Relaxed surfaces of NiSi (Pmmn)

Miller indices refer to the conventional cell with roughly a = 2.9 Å, b = 3.3 Å, c = 4.7 Å. A slab's termination, or an adsorbate's site, needn't be the most stable one. Unless it was free, the lattice is the bulk crystal's, which may come from another functional.

A (110) slab (8 Ni and 8 Si atoms), relaxed in RPBE:
16
Lattice="4.4963 0 0 0 4.743 0 0 0 20.7037" pbc="T T F"
Ni 0.234 0.756 7.033
Si 2.48 1.611 6.959
Si 0.232 3.132 6.959
Ni 2.482 3.987 7.033
Si 0.266 1.633 9.18
Si 2.514 3.11 9.18
Ni 2.508 0.773 9.28
Ni 0.26 3.97 9.28
Ni 0.445 0.773 11.423
Ni 2.693 3.97 11.423
Si 2.688 1.633 11.523
Si 0.44 3.11 11.523
Ni 2.72 0.756 13.67
Si 0.473 1.611 13.744
Si 2.721 3.132 13.744
Ni 0.471 3.987 13.67

A (110) slab with H added as an adsorbate (1 H, 16 Ni and 16 Si atoms), relaxed in RPBE with the first 16 atoms held:
33
Lattice="4.4963 4.743 0 -4.4963 4.743 0 0 0 20.7037" pbc="T T F"
Si 0.232 3.132 5.709
Si -2.016 6.354 5.709
Si 2.48 6.354 5.709
Si 0.232 7.875 5.709
Ni 0.234 0.756 5.783
Ni -2.014 3.987 5.783
Ni 2.482 3.987 5.783
Ni 0.234 5.499 5.783
Si 0.266 1.633 7.93
Si -1.982 3.11 7.93
Si 2.514 3.11 7.93
Si 0.266 6.376 7.93
Ni 0.26 3.97 8.03
Ni -1.988 5.516 8.03
Ni 2.508 5.516 8.03
Ni 0.26 8.713 8.03
Ni 0.462 0.763 10.195
Si 0.462 3.116 10.231
Ni -1.785 3.975 10.198
Ni 2.704 3.962 10.171
Ni 0.464 5.52 10.186
Si 2.695 6.373 10.239
Si -1.794 6.372 10.281
Si 0.451 7.853 10.276
Si 0.436 1.632 12.429
Ni 0.481 3.971 12.42
Ni 2.719 5.479 12.393
Si -1.752 3.092 12.452
Si 2.74 3.128 12.502
Ni -1.779 5.468 12.478
Si 0.476 6.339 12.53
Ni 0.508 8.743 12.477
H -3.14 5.159 13.482

A (110) slab with H added as an adsorbate (1 H, 16 Ni and 16 Si atoms), relaxed in RPBE with the first 16 atoms held:
33
Lattice="4.4963 4.743 0 -4.4963 4.743 0 0 0 20.7037" pbc="T T F"
Si 0.232 3.132 5.709
Si -2.016 6.354 5.709
Si 2.48 6.354 5.709
Si 0.232 7.875 5.709
Ni 0.234 0.756 5.783
Ni -2.014 3.987 5.783
Ni 2.482 3.987 5.783
Ni 0.234 5.499 5.783
Si 0.266 1.633 7.93
Si -1.982 3.11 7.93
Si 2.514 3.11 7.93
Si 0.266 6.376 7.93
Ni 0.26 3.97 8.03
Ni -1.988 5.516 8.03
Ni 2.508 5.516 8.03
Ni 0.26 8.713 8.03
Ni 0.452 0.778 10.175
Si 0.457 3.109 10.241
Ni -1.792 3.984 10.214
Ni 2.706 3.966 10.204
Ni 0.46 5.519 10.176
Si 2.7 6.366 10.24
Si 0.446 7.85 10.241
Si -1.797 6.373 10.269
Ni 0.531 4.009 12.365
Ni 2.73 5.531 12.448
Ni 0.434 8.753 12.363
Si 0.475 1.641 12.475
Si -1.763 3.128 12.451
Si 2.732 3.138 12.539
Ni -1.767 5.462 12.488
Si 0.493 6.385 12.474
H -1.758 4.361 13.694

A (110) slab with H added as an adsorbate (1 H, 16 Ni and 16 Si atoms), relaxed in RPBE with the first 16 atoms held:
33
Lattice="4.4963 4.743 0 -4.4963 4.743 0 0 0 20.7037" pbc="T T F"
Si 0.232 3.132 5.709
Si -2.016 6.354 5.709
Si 2.48 6.354 5.709
Si 0.232 7.875 5.709
Ni 0.234 0.756 5.783
Ni -2.014 3.987 5.783
Ni 2.482 3.987 5.783
Ni 0.234 5.499 5.783
Si 0.266 1.633 7.93
Si -1.982 3.11 7.93
Si 2.514 3.11 7.93
Si 0.266 6.376 7.93
Ni 0.26 3.97 8.03
Ni -1.988 5.516 8.03
Ni 2.508 5.516 8.03
Ni 0.26 8.713 8.03
Ni 0.445 0.763 10.175
Ni -1.8 3.993 10.227
Ni 2.7 3.968 10.172
Ni 0.457 5.505 10.174
Si 0.446 3.1 10.252
Si -1.805 6.378 10.264
Si 2.692 6.373 10.266
Si 0.439 7.842 10.252
Ni 0.486 3.955 12.408
Ni 2.71 5.479 12.427
Ni 0.437 8.697 12.407
Si 0.438 1.587 12.479
Si -1.783 3.106 12.479
Si 2.712 3.111 12.484
Ni -1.787 5.46 12.517
Si 0.494 6.331 12.476
H -1.765 5.734 13.981

A (110) slab with OH added as an adsorbate (1 H, 16 Ni, 1 O and 16 Si atoms), relaxed in RPBE with the first 16 atoms held:
34
Lattice="4.4963 4.743 0 -4.4963 4.743 0 0 0 20.7037" pbc="T T F"
Si 0.232 3.132 5.709
Si -2.016 6.354 5.709
Si 2.48 6.354 5.709
Si 0.232 7.875 5.709
Ni 0.234 0.756 5.783
Ni -2.014 3.987 5.783
Ni 2.482 3.987 5.783
Ni 0.234 5.499 5.783
Si 0.266 1.633 7.93
Si -1.982 3.11 7.93
Si 2.514 3.11 7.93
Si 0.266 6.376 7.93
Ni 0.26 3.97 8.03
Ni -1.988 5.516 8.03
Ni 2.508 5.516 8.03
Ni 0.26 8.713 8.03
Ni 0.451 0.775 10.117
Ni -1.8 3.983 10.16
Ni 2.708 3.982 10.161
Ni 0.455 5.523 10.158
Si 0.445 3.107 10.307
Si -1.836 6.384 10.282
Si 2.724 6.383 10.278
Si 0.447 7.862 10.271
Ni 0.499 4.001 12.422
Ni -1.753 5.523 12.41
Ni 2.756 5.522 12.41
Ni 0.5 8.786 12.389
Si -1.727 3.151 12.465
Si 2.734 3.152 12.464
Si 0.505 6.388 12.466
Si 0.502 1.646 13.076
O 0.509 1.824 14.765
H 0.504 0.974 15.233

A (110) slab (16 Ni and 16 Si atoms), relaxed in RPBE with the first 16 atoms held:
32
Lattice="4.4963 4.743 0 -4.4963 4.743 0 0 0 20.7037" pbc="T T F"
Si 0.232 3.132 5.709
Si -2.016 6.354 5.709
Si 2.48 6.354 5.709
Si 0.232 7.875 5.709
Ni 0.234 0.756 5.783
Ni -2.014 3.987 5.783
Ni 2.482 3.987 5.783
Ni 0.234 5.499 5.783
Si 0.266 1.633 7.93
Si -1.982 3.11 7.93
Si 2.514 3.11 7.93
Si 0.266 6.376 7.93
Ni 0.26 3.97 8.03
Ni -1.988 5.516 8.03
Ni 2.508 5.516 8.03
Ni 0.26 8.713 8.03
Ni 0.487 0.774 10.165
Ni -1.76 3.972 10.164
Ni 2.734 3.972 10.164
Ni 0.487 5.518 10.166
Si 0.479 3.114 10.275
Si -1.769 6.376 10.274
Si 2.727 6.376 10.274
Si 0.479 7.858 10.275
Ni 0.508 3.989 12.425
Ni -1.739 5.502 12.422
Ni 2.757 5.502 12.422
Ni 0.509 8.733 12.424
Si 0.511 1.611 12.489
Si -1.736 3.137 12.487
Si 2.759 3.137 12.487
Si 0.511 6.355 12.489

A (110) slab (14 Ni and 14 Si atoms), relaxed in r2SCAN:
28
Lattice="4.4142 0 0 0 4.6691 0 0 0 27.158" pbc="T T F"
Si 2.44 1.592 6.933
Si 0.233 3.078 6.933
Ni 0.236 0.737 7.051
Ni 2.443 3.932 7.051
Si 0.311 1.606 9.148
Si 2.518 3.063 9.148
Ni 2.515 0.747 9.226
Ni 0.308 3.922 9.226
Ni 0.542 0.736 11.387
Si 2.749 1.606 11.379
Si 0.542 3.063 11.379
Ni 2.749 3.933 11.387
Ni 2.97 0.734 13.579
Si 0.763 1.601 13.579
Si 2.97 3.068 13.579
Ni 0.763 3.935 13.579
Ni 0.984 0.736 15.771
Si 3.191 1.606 15.779
Si 0.984 3.063 15.779
Ni 3.191 3.933 15.771
Ni 3.426 0.747 17.932
Ni 1.218 3.922 17.932
Si 1.215 1.606 18.01
Si 3.422 3.063 18.01
Ni 1.29 0.737 20.107
Ni 3.497 3.932 20.107
Si 3.5 1.592 20.225
Si 1.293 3.078 20.225
